Relaxed structures: P-6m2 LiPd(10-11) on P63/mmc Ru(10-11)

2 cells of LiPd(10-11) on 2 of Ru(10-11), with [11-2-3] along [2-1-1-3]; the film is strained by +2.0% and −2.2% in the plane and +0.4% along its normal. The learned potential PET-MAD placed the film on the substrate, for up to three pairs of terminations. DFT then relaxed up to 6 Å on each side of the interface, with the rest of the substrate held and the rest of the film rigid, and the same atoms of each slab alone.

The interface (12 Li, 12 Pd and 24 Ru atoms), relaxed in r2SCAN+rVV10:
48
Lattice="1.3496 4.8653 0 -5.3983 0 0 0 0 35.84" pbc="T T F"
Ru -2.7 4.692 6.545
Ru -0.001 4.692 6.545
Ru -4.049 2.472 6.829
Ru -1.35 2.472 6.829
Ru -2.701 0.918 8.501
Ru -0.002 0.918 8.501
Ru -2.7 3.544 8.805
Ru 0 3.544 8.805
Ru -4.049 2.057 10.555
Ru -1.35 2.057 10.555
Ru -4.049 4.677 10.891
Ru -1.35 4.677 10.891
Ru -2.699 3.186 12.586
Ru 0.001 3.186 12.586
Ru -4.051 0.942 12.928
Ru -1.352 0.942 12.928
Ru -4.051 4.336 14.638
Ru -1.351 4.336 14.638
Ru -2.701 2.08 14.999
Ru -0.002 2.08 15
Ru -4.049 0.561 16.638
Ru -1.35 0.561 16.638
Ru -4.053 3.228 16.959
Ru -1.354 3.228 16.959
Li -2.701 1.639 18.729
Li -0.002 1.639 18.729
Pd -2.704 4.276 19.125
Pd -0.005 4.276 19.125
Li -4.051 2.82 20.854
Li -1.352 2.82 20.855
Pd -2.704 0.591 21.195
Pd -0.005 0.591 21.195
Li -2.702 4.082 22.939
Li -0.003 4.082 22.939
Pd -4.054 1.836 23.25
Pd -1.354 1.836 23.25
Li -2.703 0.476 25.034
Li -0.003 0.476 25.034
Pd -2.705 3.092 25.299
Pd -0.006 3.092 25.299
Li -4.048 1.785 27.115
Li -1.349 1.785 27.115
Pd -4.059 4.343 27.353
Pd -1.359 4.343 27.353
Pd -4.063 0.787 29.325
Pd -1.364 0.787 29.325
Li -2.71 3.077 29.34
Li -0.011 3.077 29.34

The slab of P63/mmc Ru(10-11) alone (24 Ru atoms), relaxed in r2SCAN+rVV10:
24
Lattice="1.3496 4.8653 0 -5.3983 0 0 0 0 24" pbc="T T F"
Ru -2.7 4.692 6.81
Ru -0.001 4.692 6.81
Ru -4.049 2.472 7.095
Ru -1.35 2.472 7.095
Ru -2.701 0.918 8.767
Ru -0.002 0.918 8.767
Ru -2.7 3.544 9.071
Ru 0 3.544 9.071
Ru -4.049 2.057 10.82
Ru -1.35 2.057 10.82
Ru -4.049 4.677 11.157
Ru -1.35 4.677 11.157
Ru -2.699 3.187 12.848
Ru 0.001 3.187 12.848
Ru -4.05 0.946 13.191
Ru -1.351 0.946 13.191
Ru -4.053 4.332 14.932
Ru -1.354 4.332 14.932
Ru -2.702 2.094 15.256
Ru -0.002 2.094 15.256
Ru -4.051 0.561 16.895
Ru -1.352 0.561 16.895
Ru -4.061 3.218 17.187
Ru -1.362 3.218 17.187

The strained slab of P-6m2 LiPd(10-11) alone (12 Li and 12 Pd atoms), relaxed in r2SCAN+rVV10:
24
Lattice="1.3496 4.8653 0 -5.3983 0 0 0 0 24" pbc="T T F"
Li -2.686 1.521 6.612
Li 0.013 1.521 6.607
Pd -2.686 4.142 7.197
Pd 0.013 4.143 7.197
Li -4.032 2.781 8.832
Li -1.333 2.781 8.832
Pd -2.686 0.596 9.152
Pd 0.014 0.597 9.152
Li -2.681 4.098 10.889
Li 0.018 4.098 10.889
Pd -4.037 1.852 11.224
Pd -1.338 1.851 11.224
Li -2.687 0.505 12.994
Li 0.012 0.505 12.994
Pd -2.69 3.121 13.26
Pd 0.009 3.121 13.26
Li -4.033 1.813 15.075
Li -1.334 1.813 15.075
Pd -4.043 4.372 15.313
Pd -1.344 4.372 15.313
Pd -4.048 0.816 17.286
Pd -1.349 0.816 17.286
Li -2.695 3.105 17.301
Li 0.005 3.105 17.301
